Relaxed structures: I4/mmm In(110) on P63/mmc Re(0001)

3 cells of In(110) on 5 of Re(0001), with [001] along [1-100]; the film is strained by +0.9% and −2.0% in the plane and +1.4% along its normal. The learned potential PET-MAD placed the film on the substrate, for up to three pairs of terminations. DFT then relaxed up to 6 Å on each side of the interface, with the rest of the substrate held and the rest of the film rigid, and the same atoms of each slab alone.

The interface (In15Re30), relaxed in r2SCAN+rVV10:
45
Lattice="0 4.7649 0 -6.8775 -2.3824 0 0 0 35.84" pbc="T T F"
Re -4.127 -0.793 6.585
Re -5.502 1.589 6.585
Re -2.751 1.589 6.585
Re 0 1.589 6.585
Re -1.376 3.972 6.585
Re -5.502 -1.588 8.703
Re -4.127 0.795 8.703
Re -1.375 0.795 8.703
Re -2.751 3.177 8.703
Re 0 3.177 8.703
Re -4.127 -0.794 10.964
Re -5.502 1.588 10.964
Re -2.751 1.588 10.964
Re 0 1.588 10.964
Re -1.375 3.971 10.964
Re -5.495 -1.583 13.123
Re -6.873 0.801 13.125
Re -4.121 0.8 13.126
Re -1.372 0.801 13.126
Re -2.748 3.184 13.125
Re -0.016 1.574 15.441
Re -4.145 -0.773 15.456
Re -5.521 1.59 15.453
Re -2.766 1.606 15.461
Re -1.387 3.97 15.453
Re -5.515 -1.586 17.561
Re -4.134 0.818 17.562
Re -1.372 0.793 17.562
Re -2.765 3.2 17.564
Re -0.011 3.168 17.55
In -4.389 -0.546 20.011
In -2.222 1.933 20.015
In -6.79 2.213 19.987
In -2.159 -0.355 22.229
In -6.731 -0.201 22.178
In -4.499 1.949 22.225
In -5.484 -1.403 24.831
In -3.191 0.979 24.831
In -0.899 3.362 24.831
In -5.484 0.974 27.172
In -0.899 0.974 27.172
In -3.192 3.356 27.172
In -5.483 -1.404 29.535
In -3.191 0.979 29.535
In -0.898 3.361 29.535

The strained slab of I4/mmm In(110) alone (In15), relaxed in r2SCAN+rVV10:
15
Lattice="0 4.7649 0 -6.8775 -2.3824 0 0 0 23.04" pbc="T T F"
In -4.622 -0.384 6.818
In -2.33 1.998 6.818
In -0.037 4.381 6.818
In -2.33 -0.385 9.146
In -4.622 1.997 9.146
In -0.037 1.997 9.146
In -4.622 -0.385 11.521
In -2.329 1.997 11.521
In -0.037 4.38 11.521
In -2.329 -0.391 13.861
In -4.622 1.992 13.861
In -0.037 1.992 13.861
In -4.621 -0.386 16.224
In -2.329 1.996 16.224
In -0.036 4.379 16.224
